Relaxed surfaces of Sc2Ti3Ge4 (Pnma)

Miller indices refer to the conventional cell with roughly a = 6.8 Å, b = 13.1 Å, c = 7.0 Å. A slab's termination, or an adsorbate's site, needn't be the most stable one. Unless it was free, the lattice is the bulk crystal's, which may come from another functional.

A (010) slab (16 Ge, 8 Sc and 12 Ti atoms, net moment 9 μB), relaxed in r2SCAN:
36
Lattice="6.8183 0 0 0 6.956 0 0 0 26.9897" pbc="T T F"
Ge 5.667 3.647 7.513
Ge 2.258 6.787 7.513
Sc 6.773 1.194 8.217
Sc 3.364 2.284 8.217
Ti 0.99 4.701 8.492
Ti 4.4 5.733 8.492
Ge 4.683 0.979 10.21
Ge 1.274 2.499 10.21
Ti 5.626 3.519 10.245
Ge 3.089 4.343 10.184
Ge 6.499 6.091 10.184
Ti 2.217 6.915 10.245
Ti 1.041 4.663 11.835
Ti 4.45 5.771 11.835
Sc 6.757 1.225 12.229
Sc 3.347 2.253 12.229
Ge 5.557 3.75 12.968
Ge 2.148 6.684 12.968
Ge 4.67 0.272 14.022
Ge 1.261 3.206 14.022
Sc 3.471 4.703 14.761
Sc 0.062 5.731 14.761
Ti 2.369 1.185 15.154
Ti 5.778 2.293 15.154
Ti 4.601 0.041 16.745
Ti 1.192 3.437 16.745
Ge 0.32 0.865 16.806
Ge 3.729 2.613 16.806
Ge 5.544 4.457 16.78
Ge 2.135 5.976 16.78
Ti 2.419 1.223 18.498
Ti 5.828 2.255 18.498
Sc 3.454 4.672 18.772
Sc 0.045 5.762 18.772
Ge 4.561 0.169 19.477
Ge 1.152 3.309 19.477

A (101) slab (48 Ge, 24 Sc and 36 Ti atoms, net moment 27.2 μB), relaxed in r2SCAN:
108
Lattice="9.7404 0 0 0 13.148 0 0 0 30.2393" pbc="T T F"
Ge 8.867 9.861 7.572
Ge 5.17 9.861 8.553
Ge 2.618 9.861 8.651
Sc 0.77 7.842 8.779
Ti 7.213 8.335 8.84
Ti 7.213 11.387 8.84
Sc 0.77 11.88 8.779
Sc 5.613 1.063 8.9
Sc 5.613 5.511 8.9
Ge 2.935 0.697 9.043
Ge 2.935 5.877 9.043
Ge 8.366 0.623 9.143
Ge 8.366 5.951 9.143
Ti 3.137 3.287 9.394
Ti 8.201 3.287 9.494
Ge 8.956 9.861 10.103
Ti 0.775 1.665 10.211
Ti 0.775 4.909 10.211
Ti 3.92 8.164 10.156
Ti 3.92 11.558 10.156
Ge 5.638 3.287 10.359
Ge 6.145 7.149 11.007
Ge 6.145 12.573 11.007
Ti 6.419 9.861 11.073
Ti 1.629 9.861 11.175
Ge 1.698 7.092 11.35
Ge 1.698 12.63 11.35
Ti 7.358 1.644 11.742
Ti 7.358 4.93 11.742
Sc 4.007 1.267 11.794
Sc 4.007 5.307 11.794
Ge 2.18 3.287 11.869
Ge 9.333 3.287 11.904
Sc 8.818 7.782 11.884
Sc 8.818 11.94 11.884
Ge 4.052 9.861 12.242
Ge 5.708 3.287 13.039
Sc 0.906 1.257 13.513
Sc 0.906 5.317 13.513
Ti 2.373 8.239 13.54
Ge 0.383 9.861 13.501
Ge 7.553 9.861 13.522
Ti 2.373 11.483 13.54
Sc 5.696 7.858 13.616
Sc 5.696 11.864 13.616
Ge 8.016 0.552 14.016
Ge 8.016 6.022 14.016
Ti 8.138 3.287 14.242
Ti 3.354 3.287 14.31
Ge 3.556 0.526 14.414
Ge 3.556 6.048 14.414
Ge 4.083 9.861 14.898
Ti 5.774 1.65 15.04
Ti 5.774 4.924 15.04
Ti 8.933 8.224 15.199
Ti 8.933 11.498 15.199
Ge 0.884 3.287 15.341
Ge 1.411 7.1 15.825
Ge 1.411 12.622 15.825
Ti 1.614 9.861 15.929
Ti 6.569 9.861 15.997
Ge 6.692 7.126 16.223
Ge 6.692 12.596 16.223
Sc 9.012 1.284 16.624
Sc 9.012 5.29 16.624
Ti 2.595 1.665 16.699
Ge 4.584 3.287 16.739
Ge 7.155 3.287 16.717
Ti 2.595 4.909 16.699
Sc 4.062 7.831 16.726
Sc 4.062 11.891 16.726
Ge 9 9.861 17.2
Ge 0.915 3.287 17.997
Ge 5.375 9.861 18.336
Sc 5.89 1.208 18.356
Sc 5.89 5.366 18.356
Sc 0.961 7.841 18.446
Ge 2.787 9.861 18.37
Sc 0.961 11.881 18.446
Ti 7.349 8.218 18.497
Ti 7.349 11.504 18.497
Ge 3.269 0.518 18.889
Ge 3.269 6.056 18.889
Ti 3.338 3.287 19.065
Ge 8.563 0.575 19.232
Ti 8.289 3.287 19.166
Ge 8.563 5.999 19.232
Ge 9.07 9.861 19.881
Ti 4.192 8.239 20.029
Ti 4.192 11.483 20.029
Ti 1.047 1.59 20.083
Ge 5.752 3.287 20.136
Ti 1.047 4.984 20.083
Ti 6.507 9.861 20.746
Ti 1.83 9.861 20.846
Ge 6.342 7.197 21.096
Ge 6.342 12.525 21.096
Ge 2.032 7.271 21.197
Ge 2.032 12.451 21.197
Sc 9.095 7.637 21.339
Sc 9.095 12.085 21.339
Ti 7.494 1.761 21.399
Ti 7.494 4.813 21.399
Sc 4.198 1.268 21.46
Sc 4.198 5.306 21.46
Ge 2.349 3.287 21.588
Ge 9.538 3.287 21.687
Ge 5.841 3.287 22.668

A (100) slab (32 Ge, 16 Sc and 24 Ti atoms, net moment 18.3 μB), relaxed in r2SCAN:
72
Lattice="6.956 0 0 0 13.148 0 0 0 29.158" pbc="T T F"
Ge 6.169 3.287 7.478
Sc 1.146 1.312 8.01
Sc 1.146 5.262 8.01
Ge 3.12 7.07 8.823
Ge 3.12 12.652 8.823
Ti 4.64 1.665 8.881
Ti 4.64 4.909 8.881
Ti 3.541 9.861 8.961
Ge 2.529 3.287 9.102
Ge 6.122 9.861 9.702
Ge 6.643 0.569 10.075
Ti 6.907 3.287 10.102
Ge 6.643 6.005 10.075
Ti 1.175 8.212 10.112
Ti 1.175 11.51 10.112
Ge 4.318 3.287 10.939
Sc 4.7 7.851 11.068
Sc 4.7 11.871 11.068
Sc 2.261 1.245 11.19
Sc 2.261 5.329 11.19
Ge 2.656 9.861 11.41
Ti 5.761 1.678 12.306
Ti 5.761 4.896 12.306
Ti 0.06 9.861 12.259
Ge 0.262 7.093 12.417
Ge 0.262 12.629 12.417
Ge 1.001 3.287 12.531
Ge 4.482 9.861 13.227
Ge 3.753 0.523 13.37
Ge 3.753 6.051 13.37
Ti 3.531 3.287 13.469
Ti 2.301 8.228 13.46
Ti 2.301 11.494 13.46
Ge 6.112 3.287 14.358
Sc 1.232 1.257 14.568
Sc 1.232 5.317 14.568
Sc 5.724 7.831 14.59
Sc 5.724 11.891 14.59
Ge 0.844 9.861 14.8
Ti 4.655 1.654 15.698
Ti 4.655 4.92 15.698
Ti 3.425 9.861 15.689
Ge 3.203 7.097 15.788
Ge 3.203 12.625 15.788
Ge 2.473 3.287 15.931
Ge 5.955 9.861 16.627
Ge 6.694 0.519 16.741
Ge 6.694 6.055 16.741
Ti 6.896 3.287 16.899
Ti 1.195 8.252 16.852
Ti 1.195 11.47 16.852
Ge 4.3 3.287 17.748
Sc 4.695 7.819 17.968
Sc 4.695 11.903 17.968
Sc 2.255 1.277 18.09
Sc 2.255 5.297 18.09
Ge 2.638 9.861 18.219
Ti 5.781 1.638 19.046
Ti 5.781 4.936 19.046
Ge 0.313 7.143 19.083
Ti 0.049 9.861 19.056
Ge 0.313 12.579 19.083
Ge 0.834 3.287 19.456
Ge 4.427 9.861 20.056
Ti 3.415 3.287 20.197
Ge 3.835 0.496 20.335
Ge 3.835 6.078 20.335
Ti 2.316 8.239 20.277
Ti 2.316 11.483 20.277
Sc 5.81 7.886 21.148
Sc 5.81 11.836 21.148
Ge 0.787 9.861 21.68

A (001) slab (32 Ge, 16 Sc and 24 Ti atoms, net moment 13.8 μB), relaxed in r2SCAN:
72
Lattice="6.8183 0 0 0 13.148 0 0 0 28.6979" pbc="T T F"
Ti 5.492 9.861 7.624
Ge 5.792 7.082 7.814
Ge 5.792 12.64 7.814
Ge 2.958 9.861 8.132
Ge 5.308 3.287 8.398
Ti 1 8.301 8.631
Ti 1 11.421 8.631
Sc 3.628 1.244 8.682
Sc 3.628 5.33 8.682
Sc 0.035 1.339 9.645
Sc 0.035 5.235 9.645
Ti 4.413 8.265 9.653
Ti 4.413 11.457 9.653
Ge 2.175 3.287 9.858
Ge 6.467 9.861 10.095
Ge 2.122 7.066 10.518
Ge 2.122 12.656 10.518
Ti 2.201 9.861 10.832
Ti 4.618 3.287 10.971
Ge 4.668 0.53 11.163
Ge 4.668 6.044 11.163
Ge 0.333 3.287 11.718
Ge 4.645 9.861 11.892
Ti 2.372 1.664 12.047
Ti 2.372 4.91 12.047
Sc 6.756 7.81 12.101
Sc 6.756 11.912 12.101
Sc 3.328 7.814 13.109
Sc 3.328 11.908 13.109
Ti 5.784 1.658 13.176
Ti 5.784 4.916 13.176
Ge 1.26 9.861 13.338
Ge 3.73 3.287 13.522
Ge 1.267 0.532 14.078
Ge 1.267 6.042 14.078
Ti 1.196 3.287 14.298
Ti 5.623 9.861 14.4
Ge 5.551 7.106 14.62
Ge 5.551 12.616 14.62
Ge 3.089 9.861 15.176
Ge 5.559 3.287 15.359
Ti 1.034 8.232 15.522
Ti 1.034 11.49 15.522
Sc 3.491 1.24 15.589
Sc 3.491 5.334 15.589
Sc 0.062 1.236 16.597
Sc 0.062 5.338 16.597
Ti 4.446 8.238 16.651
Ti 4.446 11.484 16.651
Ge 2.173 3.287 16.806
Ge 6.486 9.861 16.98
Ge 2.15 7.104 17.535
Ge 2.15 12.618 17.535
Ti 2.201 9.861 17.727
Ti 4.617 3.287 17.866
Ge 4.696 0.492 18.18
Ge 4.696 6.082 18.18
Ge 0.351 3.287 18.602
Ge 4.643 9.861 18.84
Ti 2.405 1.691 19.044
Ti 2.405 4.883 19.044
Sc 6.783 7.913 19.053
Sc 6.783 11.809 19.053
Sc 3.19 7.818 20.016
Sc 3.19 11.904 20.016
Ti 5.818 1.727 20.066
Ti 5.818 4.847 20.066
Ge 1.51 9.861 20.3
Ge 3.86 3.287 20.566
Ge 1.026 0.508 20.884
Ge 1.026 6.066 20.884
Ti 1.326 3.287 21.074

A (120) slab (48 Ge, 24 Sc and 36 Ti atoms, net moment 31.3 μB), relaxed in r2SCAN:
108
Lattice="6.956 0 0 0 18.9428 0 0 0 28.6664" pbc="T T F"
Ge 0.859 2.299 7.291
Ge 0.333 6.207 7.783
Ti 2.089 4.431 7.857
Ti 1.078 18.642 7.87
Ti 3.345 1.854 8.15
Ge 2.329 11.077 8.115
Sc 2.194 8.141 8.238
Ge 0.208 16.304 8.424
Sc 4.73 17.601 8.365
Ge 5.924 1.161 8.531
Ge 3.86 14.797 8.493
Sc 5.772 4.065 8.728
Sc 1.358 13.56 8.737
Ti 6.863 10.515 8.829
Ti 4.512 12.369 9.069
Ge 3.726 6.061 9.151
Ti 5.782 7.621 9.202
Ge 4.316 9.764 9.153
Ge 2.66 18.914 9.824
Ti 1.171 2.123 9.979
Ti 2.277 16.303 10.009
Ge 3.223 3.661 10.158
Ti 0.049 18.308 10.4
Ge 0.958 8.723 10.514
Sc 1.199 5.797 10.552
Ge 6.629 12.474 10.596
Sc 5.764 15.216 10.562
Ge 3.223 13.889 10.838
Sc 2.246 11.088 11.017
Sc 4.727 1.556 11.081
Ti 3.529 8.034 11.128
Ge 4.479 17.604 11.121
Ti 5.734 10.044 11.409
Ge 6.667 3.706 11.511
Ti 4.68 5.326 11.57
Ge 6.106 7.434 11.796
Ge 0.844 16.45 12.155
Ge 0.275 1.203 12.444
Ti 1.14 13.811 12.387
Ti 2.289 18.55 12.42
Ti 3.42 15.823 12.784
Sc 2.251 3.369 12.862
Ge 2.494 6.284 12.892
Sc 4.715 12.75 12.887
Ge 3.752 10.004 13.049
Ge 0.258 11.374 13.189
Sc 1.225 8.645 13.404
Ge 5.962 15.128 13.434
Sc 5.741 18.039 13.484
Ti 6.901 5.602 13.552
Ge 3.749 1.274 13.842
Ti 5.766 2.852 13.918
Ti 4.66 7.582 13.905
Ge 4.328 4.97 14.171
Ge 2.628 13.973 14.495
Ti 1.19 16.091 14.748
Ti 2.296 11.361 14.761
Ge 3.207 17.669 14.824
Ti 0.055 13.341 15.115
Sc 1.215 0.903 15.182
Ge 0.994 3.814 15.232
Sc 5.731 10.297 15.262
Ge 6.698 7.569 15.477
Ge 3.204 8.939 15.617
Sc 2.241 6.193 15.78
Ge 4.462 12.659 15.774
Sc 4.705 15.574 15.805
Ti 3.536 3.12 15.882
Ti 4.667 0.393 16.246
Ge 6.681 17.739 16.222
Ti 5.816 5.132 16.28
Ge 6.112 2.493 16.511
Ge 0.85 11.509 16.87
Ti 2.276 13.616 17.096
Ge 0.289 15.237 17.155
Ti 1.222 8.898 17.257
Ge 2.477 1.339 17.545
Ti 3.427 10.909 17.539
Sc 4.71 7.855 17.649
Sc 2.229 17.387 17.586
Ge 3.733 5.054 17.829
Sc 1.192 3.726 18.105
Ge 0.327 6.469 18.071
Sc 5.757 13.146 18.114
Ge 5.998 10.22 18.153
Ti 6.907 0.635 18.266
Ge 3.733 15.281 18.508
Ti 4.679 2.64 18.658
Ti 5.785 16.82 18.688
Ge 4.296 0.028 18.843
Ge 2.64 9.179 19.514
Ti 1.174 11.322 19.464
Ge 3.23 12.882 19.515
Ti 2.444 6.574 19.598
Ti 0.093 8.428 19.838
Sc 5.598 5.383 19.929
Sc 1.184 14.878 19.938
Ge 1.032 17.782 20.135
Ge 6.748 2.639 20.242
Ge 3.096 4.146 20.173
Sc 2.226 1.342 20.302
Sc 4.762 10.802 20.429
Ti 3.611 17.089 20.516
Ge 4.627 7.865 20.551
Ti 5.878 0.301 20.796
Ti 4.867 14.512 20.809
Ge 6.623 12.736 20.884
Ge 6.097 16.644 21.375
